Relaxed surfaces of KBiSeMg2 (P21/m)

Miller indices refer to the conventional cell with roughly a = 6.4 Å, b = 6.4 Å, c = 7.6 Å, beta = 107.7°. A slab's termination, or an adsorbate's site, needn't be the most stable one. Unless it was free, the lattice is the bulk crystal's, which may come from another functional.

A (001) slab (4 Bi, 4 K, 8 Mg and 4 Se atoms), relaxed in r2SCAN+rVV10:
20
Lattice="6.3812 0 0 0 6.4297 0 0 0 30.3811" pbc="T T F"
K 1.595 6.287 8.364
Bi 4.786 0 9.646
Se 1.595 3.254 10.151
Mg 3.21 1.62 11.465
Mg 6.362 1.62 11.465
Mg 3.212 4.854 11.52
Mg 6.36 4.854 11.52
Se 4.786 3.211 12.871
Bi 1.595 0.048 13.324
K 4.786 0.392 15.219
K 1.595 3.326 15.163
Bi 4.786 3.669 17.057
Se 1.595 0.506 17.51
Mg 0.019 2.097 18.916
Mg 3.171 2.097 18.916
Mg 0.021 5.293 18.861
Mg 3.169 5.293 18.861
Se 4.786 0.464 20.23
Bi 1.595 3.717 20.735
K 4.786 3.86 22.017

A (001) slab (4 Bi, 4 K, 8 Mg and 4 Se atoms), relaxed in r2SCAN+rVV10 with the first 9 atoms held:
20
Lattice="6.3812 0 0 0 6.4297 0 0 0 28.5267" pbc="T T F"
Mg 0.002 1.577 11.461
Mg 3.189 1.577 11.461
Mg 3.192 4.853 11.534
Mg 6.379 4.853 11.534
Se 4.786 3.184 12.829
Bi 1.595 0.038 13.361
K 4.786 0.408 15.215
K 1.595 3.31 15.166
Bi 4.786 3.679 17.02
K 1.595 6.358 8.106
K 4.786 3.19 8.152
Bi 4.786 6.402 9.592
Se 1.595 3.235 10.055
Se 1.595 0.505 17.342
Mg 0.029 5.311 18.825
Mg 3.161 5.311 18.825
Mg 0.028 2.085 18.868
Mg 3.163 2.085 18.868
Se 4.786 0.468 20.066
Bi 1.595 3.719 20.664
